Relaxed structures: Cmcm TiSi2(010) on Pnma SnSe(100)

9 cells of TiSi2(010) on 6 of SnSe(100), with [201] along [010]; the film is strained by +4.9% and −4.0% in the plane and −0.2% along its normal. The learned potential PET-MAD placed the film on the substrate, for up to three pairs of terminations. DFT then relaxed up to 6 Å on each side of the interface, with the rest of the substrate held and the rest of the film rigid, and the same atoms of each slab alone.

The strained slab of Cmcm TiSi2(010) alone (72 Si and 36 Ti atoms), relaxed in r2SCAN+rVV10:
108
Lattice="-8.2244 0 0 -4.1122 -13.8242 0 0 0 25.6" pbc="T T F"
Si -11.514 -12.932 7.077
Si -6.487 -11.396 7.075
Si -9.688 -9.86 7.075
Si -4.664 -8.324 7.074
Si -7.862 -6.788 7.078
Si -2.833 -5.252 7.079
Si -6.029 -3.716 7.077
Si -1.004 -2.18 7.076
Si -4.204 -0.644 7.075
Si -5.771 -13.69 7.16
Si -8.968 -12.155 7.16
Si -3.943 -10.619 7.158
Si -7.139 -9.081 7.158
Si -10.338 -7.545 7.159
Si -5.312 -6.01 7.161
Si -8.511 -4.475 7.16
Si -3.486 -2.939 7.159
Si -6.684 -1.402 7.158
Ti -9.903 -13.69 9.189
Ti -4.877 -12.154 9.189
Ti -8.075 -10.617 9.188
Ti -3.05 -9.082 9.188
Ti -6.248 -7.545 9.19
Ti -9.446 -6.01 9.191
Ti -4.42 -4.473 9.191
Ti -7.618 -2.938 9.189
Ti -2.592 -1.402 9.189
Si -7.391 -12.921 9.676
Si -10.589 -11.385 9.676
Si -5.563 -9.849 9.676
Si -8.762 -8.313 9.676
Si -3.736 -6.777 9.676
Si -6.934 -5.241 9.677
Si -1.908 -3.705 9.676
Si -5.106 -2.169 9.676
Si -8.304 -0.633 9.676
Si -11.502 -12.922 11.292
Si -6.476 -11.386 11.292
Si -9.675 -9.85 11.292
Si -4.649 -8.314 11.292
Si -7.847 -6.778 11.293
Si -2.821 -5.242 11.293
Si -6.019 -3.705 11.293
Si -0.993 -2.17 11.292
Si -4.192 -0.633 11.292
Ti -5.791 -13.69 11.92
Ti -8.989 -12.154 11.92
Ti -3.963 -10.618 11.92
Ti -7.162 -9.082 11.92
Ti -10.36 -7.546 11.92
Ti -5.334 -6.01 11.92
Ti -8.532 -4.474 11.92
Ti -3.506 -2.938 11.92
Ti -6.705 -1.401 11.92
Si -9.905 -13.689 13.897
Si -7.392 -12.922 13.902
Si -4.879 -12.153 13.897
Si -10.59 -11.386 13.902
Si -8.078 -10.617 13.897
Si -5.564 -9.85 13.902
Si -3.052 -9.081 13.897
Si -8.762 -8.314 13.902
Si -6.25 -7.545 13.897
Si -3.736 -6.778 13.902
Si -9.448 -6.009 13.897
Si -6.935 -5.242 13.902
Si -4.422 -4.473 13.897
Si -1.909 -3.706 13.902
Si -7.621 -2.937 13.897
Si -5.107 -2.17 13.902
Si -2.595 -1.401 13.897
Si -8.305 -0.634 13.902
Ti -11.506 -12.924 15.854
Ti -6.48 -11.388 15.854
Ti -9.678 -9.852 15.854
Ti -4.652 -8.316 15.854
Ti -7.85 -6.78 15.854
Ti -2.824 -5.244 15.854
Ti -6.023 -3.708 15.854
Ti -0.997 -2.172 15.854
Ti -4.195 -0.636 15.854
Si -5.794 -13.691 16.521
Si -8.992 -12.155 16.521
Si -3.966 -10.619 16.521
Si -7.164 -9.083 16.521
Si -10.363 -7.547 16.521
Si -5.337 -6.011 16.521
Si -8.535 -4.475 16.521
Si -3.509 -2.939 16.521
Si -6.707 -1.403 16.521
Si -9.907 -13.69 18.215
Si -4.881 -12.154 18.215
Si -8.079 -10.618 18.215
Si -3.054 -9.082 18.215
Si -6.252 -7.546 18.215
Si -9.45 -6.01 18.215
Si -4.424 -4.474 18.215
Si -7.623 -2.938 18.215
Si -2.597 -1.402 18.215
Ti -7.394 -12.924 18.431
Ti -10.593 -11.388 18.431
Ti -5.567 -9.852 18.431
Ti -8.765 -8.316 18.431
Ti -3.739 -6.78 18.431
Ti -6.937 -5.244 18.431
Ti -1.911 -3.708 18.431
Ti -5.11 -2.171 18.431
Ti -8.308 -0.635 18.431
